Relaxed structures: Im-3m W(110) on P63/mmc Co(0001)

6 cells of W(110) on 8 of Co(0001), with [1-10] along [1-100]; the film is strained by +4.1% and −4.4% in the plane and +0.6% along its normal. The learned potential PET-MAD placed the film on the substrate, for up to three pairs of terminations. DFT then relaxed up to 6 Å on each side of the interface, with the rest of the substrate held and the rest of the film rigid, and the same atoms of each slab alone.

The interface (Co48W36), relaxed in r2SCAN+rVV10:
84
Lattice="0 4.2717 0 -9.865 0 0 0 0 38.4" pbc="T T F"
Co -7.399 1.424 7.571
Co -4.933 1.424 7.571
Co -2.466 1.424 7.571
Co 0 1.424 7.571
Co -8.632 3.56 7.571
Co -6.166 3.56 7.571
Co -3.699 3.56 7.571
Co -1.233 3.56 7.571
Co -8.632 0.712 9.572
Co -6.166 0.712 9.572
Co -3.699 0.712 9.572
Co -1.233 0.712 9.572
Co -7.399 2.848 9.572
Co -4.933 2.848 9.572
Co -2.466 2.848 9.572
Co 0 2.848 9.572
Co -7.399 1.424 11.574
Co -4.933 1.424 11.574
Co -2.466 1.424 11.574
Co 0 1.424 11.574
Co -8.632 3.56 11.574
Co -6.166 3.56 11.574
Co -3.699 3.56 11.574
Co -1.233 3.56 11.574
Co -8.635 0.71 13.546
Co -6.166 0.69 13.53
Co -3.7 0.689 13.528
Co -1.23 0.709 13.545
Co -7.402 2.836 13.54
Co -4.933 2.82 13.524
Co -2.464 2.834 13.539
Co 0 2.849 13.551
Co -7.376 1.399 15.582
Co -4.931 1.363 15.593
Co -2.491 1.394 15.581
Co -0.002 1.441 15.59
Co -6.141 3.509 15.582
Co -3.723 3.506 15.584
Co -8.621 3.567 15.587
Co -1.247 3.563 15.587
Co -2.463 2.842 17.53
Co -7.404 2.864 17.532
Co -6.17 0.598 17.56
Co -3.696 0.584 17.567
Co -1.226 0.843 17.565
Co -8.64 0.859 17.57
Co -4.934 2.68 17.589
Co 0 3.041 17.575
W -6.603 1.806 19.758
W -3.326 1.81 19.76
W -0.032 1.759 19.768
W -8.248 3.908 19.756
W -1.683 3.912 19.755
W -4.964 3.96 19.771
W -8.254 1.782 22.001
W -4.965 1.795 22.01
W -1.676 1.783 22.001
W -6.608 3.926 22.004
W -3.323 3.927 22.005
W -0.033 3.914 22.005
W -6.611 1.784 24.244
W -3.321 1.784 24.245
W -0.033 1.78 24.245
W -8.255 3.917 24.243
W -4.966 3.921 24.247
W -1.677 3.917 24.243
W -8.254 1.781 26.487
W -4.965 1.781 26.487
W -1.677 1.781 26.487
W -6.61 3.917 26.487
W -3.321 3.917 26.487
W -0.033 3.917 26.487
W -6.607 1.779 28.724
W -3.318 1.779 28.724
W -0.03 1.779 28.724
W -8.251 3.915 28.724
W -4.963 3.915 28.724
W -1.674 3.915 28.724
W -8.244 1.777 30.887
W -4.956 1.777 30.887
W -1.668 1.777 30.887
W -6.6 3.913 30.887
W -3.312 3.913 30.887
W -0.024 3.913 30.887

The strained slab of Im-3m W(110) alone (W36), relaxed in r2SCAN+rVV10:
36
Lattice="0 4.2717 0 -9.865 0 0 0 0 25.6" pbc="T T F"
W -6.605 1.766 7.258
W -3.316 1.766 7.258
W -0.028 1.766 7.258
W -8.249 3.902 7.258
W -4.96 3.902 7.258
W -1.672 3.902 7.258
W -8.254 1.766 9.437
W -4.966 1.766 9.437
W -1.677 1.766 9.437
W -6.61 3.902 9.437
W -3.322 3.902 9.437
W -0.034 3.902 9.437
W -6.61 1.767 11.684
W -3.321 1.767 11.684
W -0.033 1.767 11.684
W -8.254 3.903 11.684
W -4.966 3.902 11.684
W -1.678 3.902 11.684
W -8.257 1.767 13.924
W -4.968 1.767 13.924
W -1.68 1.767 13.924
W -6.612 3.903 13.924
W -3.324 3.903 13.924
W -0.036 3.903 13.924
W -6.61 1.766 16.161
W -3.321 1.766 16.161
W -0.033 1.766 16.161
W -8.254 3.902 16.161
W -4.965 3.902 16.161
W -1.677 3.902 16.161
W -8.247 1.763 18.324
W -4.959 1.763 18.324
W -1.67 1.763 18.324
W -6.603 3.899 18.324
W -3.315 3.899 18.324
W -0.026 3.899 18.324
